Relaxed surfaces of Ta13O33 (C2)

Miller indices refer to the conventional cell with roughly a = 22.4 Å, b = 3.8 Å, c = 17.8 Å, beta = 123.4°. A slab's termination, or an adsorbate's site, needn't be the most stable one. Unless it was free, the lattice is the bulk crystal's, which may come from another functional.

A (10-1) slab (66 O and 26 Ta atoms, net moment 2 μB), relaxed in r2SCAN with the first 56 atoms held:
92
Lattice="7.6298 0 0 0 19.505 0 0 0 26.4952" pbc="T T F"
O 0.015 1.245 9.452
O 3.83 1.245 9.452
O 0.021 14.491 9.57
O 3.835 14.491 9.57
O 1.934 12.485 9.826
O 5.749 12.485 9.826
O 1.884 6 9.894
O 5.699 6 9.894
Ta 3.791 5.524 10.024
Ta 7.605 5.524 10.024
Ta 0.034 12.761 10.312
Ta 3.849 12.761 10.312
O 3.8 3.77 10.676
O 7.615 3.77 10.676
O 0.009 16.933 10.798
O 3.824 16.933 10.798
O 1.871 8.606 10.937
O 5.685 8.606 10.937
O 0.04 10.806 10.86
O 3.854 10.806 10.86
Ta -0.001 1.939 11.313
Ta 3.814 1.939 11.313
O 1.91 1.683 11.403
O 5.725 1.683 11.403
O 3.811 6.226 11.909
O 7.625 6.226 11.909
O -0.001 0 11.996
O 3.814 0 11.996
Ta 2.86 9.752 11.996
Ta 6.675 9.752 11.996
O 3.811 13.279 12.084
O 7.625 13.279 12.084
O 1.91 17.822 12.59
O 5.725 17.822 12.59
Ta -0.001 17.566 12.68
Ta 3.814 17.566 12.68
O 0.04 8.699 13.133
O 3.854 8.699 13.133
O 1.871 10.899 13.056
O 5.685 10.899 13.056
O 0.009 2.572 13.194
O 3.824 2.572 13.194
O 3.8 15.735 13.317
O 7.615 15.735 13.317
Ta 0.034 6.744 13.681
Ta 3.849 6.744 13.681
Ta 3.791 13.981 13.969
Ta 7.605 13.981 13.969
O 1.884 13.505 14.099
O 5.699 13.505 14.099
O 1.934 7.02 14.167
O 5.749 7.02 14.167
O 0.021 5.014 14.423
O 3.835 5.014 14.423
O 0.015 18.26 14.541
O 3.83 18.26 14.541
O 1.903 4.449 5.871
O 5.718 4.449 5.871
Ta 3.811 4.163 6.456
Ta 7.626 4.163 6.456
O 0.002 2.44 6.801
O 3.817 2.44 6.801
O 1.917 0.539 7.287
O 5.732 0.537 7.287
Ta 0.011 0.463 7.828
Ta 3.826 0.463 7.828
O 3.804 5.01 8.059
O 7.619 5.01 8.059
O 0.012 18.162 8.149
O 3.826 18.162 8.149
O 1.922 16.246 8.605
O 5.737 16.246 8.605
Ta 0.012 16.353 9.103
Ta 3.827 16.353 9.103
Ta 0.011 3.152 14.89
Ta 3.826 3.152 14.89
O 1.921 3.26 15.387
O 5.736 3.259 15.387
O 0.012 1.344 15.845
O 3.825 1.344 15.845
O 3.804 14.495 15.934
O 7.619 14.496 15.934
Ta 0.011 19.043 16.165
Ta 3.826 19.043 16.165
O 1.918 18.966 16.706
O 5.733 18.968 16.706
O 0.002 17.066 17.193
O 3.817 17.065 17.192
Ta 3.811 15.342 17.537
Ta 7.626 15.342 17.537
O 1.904 15.056 18.122
O 5.719 15.056 18.121

A (10-1) slab (66 O and 26 Ta atoms, net moment 2 μB), relaxed in r2SCAN with the first 22 atoms held:
92
Lattice="7.6298 0 0 0 19.505 0 0 0 26.4952" pbc="T T F"
O 1.903 4.449 5.872
O 5.718 4.449 5.872
Ta 3.811 4.163 6.457
Ta 7.626 4.163 6.457
O 0.002 2.44 6.802
O 3.817 2.44 6.802
O 1.917 0.539 7.288
O 5.732 0.537 7.288
Ta 0.011 0.463 7.829
Ta 3.826 0.463 7.829
O 3.804 5.01 8.06
O 7.619 5.01 8.06
O 0.012 18.162 8.15
O 3.826 18.162 8.15
O 1.922 16.246 8.607
O 5.737 16.246 8.607
Ta 0.012 16.353 9.104
Ta 3.827 16.353 9.104
O 0.015 1.245 9.453
O 3.83 1.245 9.453
O 0.021 14.491 9.571
O 3.835 14.491 9.571
O 1.907 5.901 9.793
O 5.722 5.901 9.793
Ta 0.003 5.475 10.058
Ta 3.818 5.475 10.058
O 1.924 12.684 10.438
O 5.739 12.684 10.438
O 0.007 3.831 10.681
O 3.822 3.831 10.681
Ta 0.015 13.027 10.805
Ta 3.83 13.027 10.805
O 0.011 16.981 10.807
O 3.826 16.981 10.807
O 1.918 2.027 11.302
O 5.733 2.027 11.302
Ta 0.011 1.813 11.385
Ta 3.826 1.813 11.385
O 0.002 6.506 11.716
O 3.817 6.506 11.716
O 0.017 11.224 11.771
O 3.832 11.224 11.771
O 0.01 0.07 11.985
O 3.825 0.07 11.985
O 0.015 13.965 12.35
O 3.829 13.965 12.35
O 1.919 17.661 12.615
O 5.733 17.661 12.615
Ta 0.011 17.747 12.674
Ta 3.826 17.747 12.674
O 0.012 2.639 13.219
O 3.827 2.639 13.219
Ta 0.007 6.878 13.531
Ta 3.822 6.878 13.531
Ta 0.016 10.714 13.531
Ta 3.831 10.714 13.531
O 0.012 8.757 13.735
O 3.827 8.757 13.735
O 0.012 16.151 13.813
O 3.827 16.151 13.813
O 1.916 6.886 13.885
O 5.731 6.886 13.885
O 1.922 10.584 13.918
O 5.737 10.584 13.918
Ta 0.014 14.343 14.315
Ta 3.829 14.343 14.315
O 0.014 12.331 14.527
O 3.829 12.331 14.527
O 1.922 14.218 14.549
O 5.737 14.218 14.549
O 0.013 18.751 14.473
O 3.827 18.751 14.473
O 0.01 5.25 14.604
O 3.825 5.25 14.604
Ta 0.013 3.331 14.885
Ta 3.827 3.331 14.885
O 1.92 3.503 15.313
O 5.734 3.502 15.313
O 0.014 1.735 16.027
O 3.827 1.735 16.027
Ta 0.014 19.355 16.156
Ta 3.828 19.355 16.156
O 0.016 14.869 16.352
O 3.83 14.868 16.352
O 1.921 19.333 16.63
O 5.736 19.336 16.63
O 0.015 17.565 17.271
O 3.83 17.565 17.27
Ta 0.016 15.869 17.82
Ta 3.83 15.869 17.82
O 1.923 15.663 18.445
O 5.738 15.663 18.445

A (10-1) slab with H added as an adsorbate (1 H, 66 O and 26 Ta atoms, net moment 1 μB), relaxed in r2SCAN with the first 22 atoms held:
93
Lattice="7.6298 0 0 0 19.505 0 0 0 26.4952" pbc="T T F"
O 1.903 4.449 5.872
O 5.718 4.449 5.872
Ta 3.811 4.163 6.457
Ta 7.626 4.163 6.457
O 0.002 2.44 6.802
O 3.817 2.44 6.802
O 1.917 0.539 7.288
O 5.732 0.537 7.288
Ta 0.011 0.463 7.829
Ta 3.826 0.463 7.829
O 3.804 5.01 8.06
O 7.619 5.01 8.06
O 0.012 18.162 8.15
O 3.826 18.162 8.15
O 1.922 16.246 8.607
O 5.737 16.246 8.607
Ta 0.012 16.353 9.104
Ta 3.827 16.353 9.104
O 0.015 1.245 9.453
O 3.83 1.245 9.453
O 0.021 14.491 9.571
O 3.835 14.491 9.571
O 5.72 5.942 9.743
O 1.911 5.805 9.826
Ta 7.61 5.47 10.048
Ta 3.842 5.46 10.064
O 1.927 12.675 10.425
O 5.743 12.669 10.422
O 3.956 3.809 10.666
O 7.505 3.849 10.737
Ta 0.017 13.026 10.795
Ta 3.834 13.011 10.794
O 0.007 16.982 10.806
O 3.833 16.989 10.804
O 1.911 2.162 11.252
Ta 0.025 1.81 11.388
Ta 3.803 1.819 11.392
O 5.73 1.862 11.365
O 7.612 6.619 11.621
O 3.849 6.477 11.719
O 0.027 11.234 11.77
O 3.831 11.205 11.778
O 0.202 0.079 11.997
O 3.631 0.086 12.001
O 3.84 13.946 12.336
O 0.009 13.966 12.338
O 5.736 17.856 12.55
O 1.921 17.525 12.672
Ta 0.021 17.752 12.662
Ta 3.827 17.761 12.67
O 7.624 2.612 13.244
O 3.812 2.694 13.209
Ta 7.619 6.965 13.439
Ta 3.84 6.848 13.542
Ta 3.834 10.682 13.536
Ta 0.026 10.754 13.533
O 1.905 6.962 13.709
O 7.529 8.787 13.705
O 5.778 6.666 13.811
O 3.95 8.721 13.803
O 3.976 16.145 13.777
O 7.496 16.158 13.792
O 1.925 10.495 13.904
O 5.744 10.664 13.938
Ta 0.005 14.361 14.299
Ta 3.844 14.352 14.295
O 3.77 12.318 14.504
O 0.088 12.351 14.526
O 1.925 14.321 14.489
O 0.034 18.72 14.485
O 3.817 18.738 14.48
O 5.738 14.132 14.566
O 0.279 5.324 14.741
O 3.692 5.283 14.673
Ta 7.603 3.225 14.937
Ta 3.804 3.364 14.888
H 1.239 5.37 14.896
O 5.754 3.609 15.247
O 1.894 3.42 15.327
O 3.906 1.735 15.999
O 7.569 1.684 16.047
Ta 0.017 19.291 16.174
Ta 3.837 19.365 16.155
O 0.024 14.858 16.34
O 3.825 14.869 16.331
O 5.74 19.26 16.64
O 1.925 19.353 16.634
O 0.048 17.535 17.294
O 3.803 17.552 17.279
Ta 0.022 15.831 17.824
Ta 3.827 15.853 17.811
O 1.924 15.617 18.449
O 5.741 15.64 18.433

A (10-1) slab with H added as an adsorbate (1 H, 66 O and 26 Ta atoms, net moment 1 μB), relaxed in r2SCAN with the first 22 atoms held:
93
Lattice="7.6298 0 0 0 19.505 0 0 0 26.4952" pbc="T T F"
O 1.903 4.449 5.872
O 5.718 4.449 5.872
Ta 3.811 4.163 6.457
Ta 7.626 4.163 6.457
O 0.002 2.44 6.802
O 3.817 2.44 6.802
O 1.917 0.539 7.288
O 5.732 0.537 7.288
Ta 0.011 0.463 7.829
Ta 3.826 0.463 7.829
O 3.804 5.01 8.06
O 7.619 5.01 8.06
O 0.012 18.162 8.15
O 3.826 18.162 8.15
O 1.922 16.246 8.607
O 5.737 16.246 8.607
Ta 0.012 16.353 9.104
Ta 3.827 16.353 9.104
O 0.015 1.245 9.453
O 3.83 1.245 9.453
O 0.021 14.491 9.571
O 3.835 14.491 9.571
O 5.722 5.788 9.827
O 1.907 5.966 9.776
Ta 0.028 5.46 10.066
Ta 3.793 5.46 10.067
O 1.924 12.684 10.448
O 5.739 12.677 10.436
O 0.169 3.815 10.674
O 3.66 3.815 10.675
Ta 0.013 13.029 10.809
Ta 3.833 13.028 10.809
O 0.014 16.986 10.807
O 3.821 16.987 10.806
O 5.733 2.187 11.244
O 1.919 1.848 11.418
Ta 3.85 1.803 11.377
Ta 7.617 1.802 11.377
O 3.842 6.488 11.723
O 7.604 6.486 11.723
O 0.015 11.232 11.794
O 3.83 11.232 11.794
O 4.053 0.084 11.986
O 7.414 0.083 11.985
O 0.005 13.976 12.345
O 3.838 13.976 12.345
O 1.915 17.915 12.534
O 5.73 17.528 12.695
Ta 3.816 17.753 12.668
Ta 7.627 17.75 12.669
O 3.87 2.669 13.213
O 7.596 2.669 13.213
Ta 0.003 6.882 13.536
Ta 3.821 6.882 13.536
Ta 0.032 10.723 13.553
Ta 3.808 10.722 13.553
O 3.915 8.764 13.732
O 7.547 8.764 13.731
O 1.913 7.001 13.799
O 0.195 16.166 13.778
O 3.642 16.166 13.777
O 5.728 6.763 13.938
O 1.92 10.57 13.938
O 5.734 10.589 14.004
Ta 0.02 14.365 14.309
Ta 3.813 14.365 14.308
O 3.895 12.354 14.514
O 7.573 12.354 14.513
O 5.734 14.381 14.517
O 3.836 18.774 14.473
O 7.623 18.774 14.472
O 0.127 5.239 14.617
O 3.703 5.239 14.618
O 1.919 14.139 14.585
Ta 0.079 3.346 14.871
Ta 3.754 3.346 14.871
H 5.73 4.834 15.228
O 1.916 3.314 15.333
O 5.731 3.877 15.417
O 4.047 1.791 15.991
O 7.414 1.791 15.991
Ta 3.842 19.404 16.141
Ta 7.617 19.404 16.141
O 0.015 14.93 16.34
O 3.823 14.932 16.34
O 1.916 0.019 16.566
O 5.731 19.275 16.65
O 0.095 17.632 17.26
O 3.739 17.632 17.261
Ta 0.023 15.932 17.805
Ta 3.813 15.933 17.805
O 1.918 15.692 18.45
O 5.733 15.762 18.413

A (10-1) slab with H added as an adsorbate (1 H, 66 O and 26 Ta atoms, net moment 1 μB), relaxed in r2SCAN with the first 22 atoms held:
93
Lattice="7.6298 0 0 0 19.505 0 0 0 26.4952" pbc="T T F"
O 1.903 4.449 5.872
O 5.718 4.449 5.872
Ta 3.811 4.163 6.457
Ta 7.626 4.163 6.457
O 0.002 2.44 6.802
O 3.817 2.44 6.802
O 1.917 0.539 7.288
O 5.732 0.537 7.288
Ta 0.011 0.463 7.829
Ta 3.826 0.463 7.829
O 3.804 5.01 8.06
O 7.619 5.01 8.06
O 0.012 18.162 8.15
O 3.826 18.162 8.15
O 1.922 16.246 8.607
O 5.737 16.246 8.607
Ta 0.012 16.353 9.104
Ta 3.827 16.353 9.104
O 0.015 1.245 9.453
O 3.83 1.245 9.453
O 0.021 14.491 9.571
O 3.835 14.491 9.571
O 1.906 5.753 9.847
O 5.721 5.938 9.772
Ta 3.844 5.433 10.071
Ta 7.604 5.434 10.071
O 1.923 12.641 10.368
O 5.738 12.689 10.436
O 3.992 3.792 10.691
O 7.465 3.792 10.692
Ta 0.025 13.007 10.773
Ta 3.816 13.007 10.774
O 0.018 16.973 10.811
O 3.818 16.974 10.811
O 1.917 2.168 11.235
Ta 0.036 1.783 11.396
Ta 3.8 1.783 11.396
O 5.732 1.762 11.39
O 0.003 6.498 11.709
O 3.813 6.496 11.709
O 0.009 11.233 11.776
O 3.836 11.233 11.774
O 0.29 0.043 11.98
O 3.543 0.043 11.979
O 0.087 13.969 12.307
O 3.748 13.97 12.306
O 5.732 17.961 12.507
Ta 3.822 17.75 12.672
Ta 0.005 17.75 12.672
O 1.917 17.407 12.777
O 0.014 2.62 13.212
O 3.821 2.62 13.212
Ta 0.01 6.892 13.522
Ta 3.814 6.891 13.522
Ta 0.025 10.742 13.544
Ta 3.816 10.742 13.541
O 3.934 8.784 13.735
O 7.531 8.785 13.738
O 4.194 16.111 13.741
O 7.271 16.111 13.742
O 1.921 10.453 13.848
O 5.729 6.892 13.894
O 1.914 7.011 13.87
O 5.734 10.806 13.976
Ta 0.073 14.371 14.251
Ta 3.762 14.372 14.251
O 0.03 5.255 14.545
O 3.801 5.254 14.546
O 0.226 12.404 14.479
O 3.617 12.404 14.475
O 5.733 13.823 14.541
O 1.918 14.641 14.459
O 0.023 18.708 14.479
O 3.812 18.709 14.478
H 5.728 12.86 14.69
Ta 0.01 3.336 14.872
Ta 3.825 3.336 14.872
O 1.917 3.49 15.305
O 5.732 3.504 15.293
O 0.007 1.711 15.996
O 3.828 1.711 15.996
Ta 0.012 19.349 16.154
Ta 3.824 19.349 16.153
O 3.88 14.843 16.282
O 7.585 14.845 16.283
O 1.918 19.305 16.646
O 5.733 19.301 16.634
O 0.009 17.524 17.261
O 3.827 17.522 17.259
Ta 0.003 15.824 17.775
Ta 3.834 15.824 17.775
O 1.919 15.592 18.371
O 5.732 15.611 18.414

A (10-1) slab with H added as an adsorbate (1 H, 66 O and 26 Ta atoms, net moment 1 μB), relaxed in r2SCAN with the first 22 atoms held:
93
Lattice="7.6298 0 0 0 19.505 0 0 0 26.4952" pbc="T T F"
O 1.903 4.449 5.872
O 5.718 4.449 5.872
Ta 3.811 4.163 6.457
Ta 7.626 4.163 6.457
O 0.002 2.44 6.802
O 3.817 2.44 6.802
O 1.917 0.539 7.288
O 5.732 0.537 7.288
Ta 0.011 0.463 7.829
Ta 3.826 0.463 7.829
O 3.804 5.01 8.06
O 7.619 5.01 8.06
O 0.012 18.162 8.15
O 3.826 18.162 8.15
O 1.922 16.246 8.607
O 5.737 16.246 8.607
Ta 0.012 16.353 9.104
Ta 3.827 16.353 9.104
O 0.015 1.245 9.453
O 3.83 1.245 9.453
O 0.021 14.491 9.571
O 3.835 14.491 9.571
O 1.905 5.787 9.84
O 5.726 5.966 9.77
Ta 7.604 5.446 10.05
Ta 3.843 5.46 10.072
O 1.916 12.678 10.422
O 5.737 12.686 10.417
O 3.986 3.823 10.69
O 7.461 3.798 10.651
Ta 0.004 13.016 10.791
Ta 3.82 13.017 10.795
O 0.006 16.988 10.805
O 3.823 16.978 10.808
O 1.918 2.195 11.236
Ta 0.03 1.832 11.38
Ta 3.797 1.781 11.397
O 5.732 1.813 11.384
O 0.01 6.429 11.731
O 3.817 6.517 11.722
O 0.004 11.18 11.69
O 3.844 11.224 11.762
O 0.271 0.088 11.967
O 3.575 0.062 11.988
O 3.81 13.949 12.339
O 7.627 13.913 12.368
O 5.727 17.931 12.518
Ta 7.625 17.818 12.64
O 1.903 17.48 12.714
Ta 3.802 17.719 12.686
O 0.015 2.641 13.215
O 3.819 2.643 13.212
Ta 0 10.642 13.44
Ta 0.018 6.841 13.527
Ta 3.821 6.909 13.538
Ta 3.827 10.742 13.532
O 7.517 8.743 13.604
O 3.954 8.784 13.785
O 1.907 10.453 13.763
O 4.049 16.126 13.761
O 7.389 16.207 13.796
O 5.738 6.848 13.909
O 1.913 6.995 13.885
O 5.774 10.801 13.889
Ta 3.813 14.323 14.306
Ta 7.578 14.46 14.278
O 3.612 12.34 14.525
O 5.743 14.029 14.534
O 1.892 14.436 14.475
O 3.806 18.728 14.475
O 0.022 18.774 14.466
O 0.037 5.247 14.61
O 3.801 5.27 14.582
O 0.333 12.288 14.63
H 1.288 12.281 14.808
Ta 0.008 3.323 14.889
Ta 3.826 3.341 14.875
O 1.919 3.503 15.31
O 5.732 3.513 15.293
O 0.009 1.74 16.039
O 3.825 1.733 16.001
Ta 3.82 19.358 16.149
Ta 0.01 19.362 16.156
O 3.842 14.867 16.329
O 7.611 14.897 16.331
O 1.916 19.334 16.636
O 5.73 19.33 16.619
O 0.007 17.575 17.282
O 3.823 17.561 17.266
Ta 0.003 15.875 17.814
Ta 3.825 15.864 17.804
O 1.915 15.649 18.422
O 5.727 15.662 18.442

A (10-1) slab (66 O and 26 Ta atoms, net moment 2 μB), relaxed in r2SCAN with the first 22 atoms held:
92
Lattice="7.6298 0 0 0 19.505 0 0 0 26.4952" pbc="T T F"
O 1.903 4.449 5.872
O 5.718 4.449 5.872
Ta 3.811 4.163 6.457
Ta 7.626 4.163 6.457
O 0.002 2.44 6.802
O 3.817 2.44 6.802
O 1.917 0.539 7.288
O 5.732 0.537 7.288
Ta 0.011 0.463 7.829
Ta 3.826 0.463 7.829
O 3.804 5.01 8.06
O 7.619 5.01 8.06
O 0.012 18.162 8.15
O 3.826 18.162 8.15
O 1.922 16.246 8.607
O 5.737 16.246 8.607
Ta 0.012 16.353 9.104
Ta 3.827 16.353 9.104
O 0.015 1.245 9.453
O 3.83 1.245 9.453
O 0.021 14.491 9.571
O 3.835 14.491 9.571
O 1.906 5.803 9.834
O 5.721 5.951 9.766
Ta 3.84 5.457 10.062
Ta 7.609 5.457 10.062
O 1.926 12.677 10.429
O 5.741 12.678 10.433
O 3.962 3.817 10.684
O 7.496 3.815 10.682
Ta 0.022 13.023 10.8
Ta 3.837 13.023 10.8
O 0.006 16.982 10.807
O 3.831 16.982 10.807
O 1.919 2.164 11.247
Ta 0.031 1.803 11.388
Ta 3.806 1.803 11.388
O 5.733 1.847 11.372
O 3.822 6.499 11.713
O 7.623 6.497 11.714
O 0.017 11.223 11.774
O 3.827 11.224 11.777
O 0.219 0.069 11.983
O 3.62 0.069 11.983
O 0.02 13.962 12.342
O 3.834 13.963 12.342
O 5.732 17.863 12.552
O 1.917 17.51 12.687
Ta 0.008 17.754 12.67
Ta 3.814 17.752 12.67
O 0.017 2.639 13.217
O 3.82 2.637 13.217
Ta 0.005 6.879 13.527
Ta 3.819 6.88 13.527
Ta 0.004 10.717 13.534
Ta 3.837 10.719 13.537
O 0.016 8.758 13.728
O 3.815 8.76 13.732
O 3.986 16.153 13.79
O 7.483 16.154 13.791
O 1.913 6.879 13.874
O 5.728 6.898 13.887
O 1.918 10.569 13.939
O 5.734 10.605 13.924
Ta 0.005 14.356 14.305
Ta 3.838 14.354 14.304
O 0.069 12.341 14.519
O 3.771 12.342 14.519
O 1.923 14.334 14.501
O 0.027 18.75 14.473
O 3.81 18.749 14.474
O 0.002 5.252 14.603
O 3.828 5.251 14.6
O 5.738 14.129 14.57
Ta 0.011 3.332 14.882
Ta 3.825 3.332 14.882
O 1.917 3.51 15.312
O 5.732 3.501 15.308
O 0.013 1.739 16.026
O 3.823 1.739 16.026
Ta 0.013 19.358 16.154
Ta 3.823 19.358 16.155
O 0.018 14.882 16.339
O 3.827 14.884 16.339
O 1.918 19.339 16.638
O 5.734 19.338 16.619
O 0.011 17.571 17.274
O 3.829 17.573 17.277
Ta 0.014 15.872 17.814
Ta 3.828 15.873 17.814
O 1.921 15.664 18.438
O 5.736 15.661 18.438
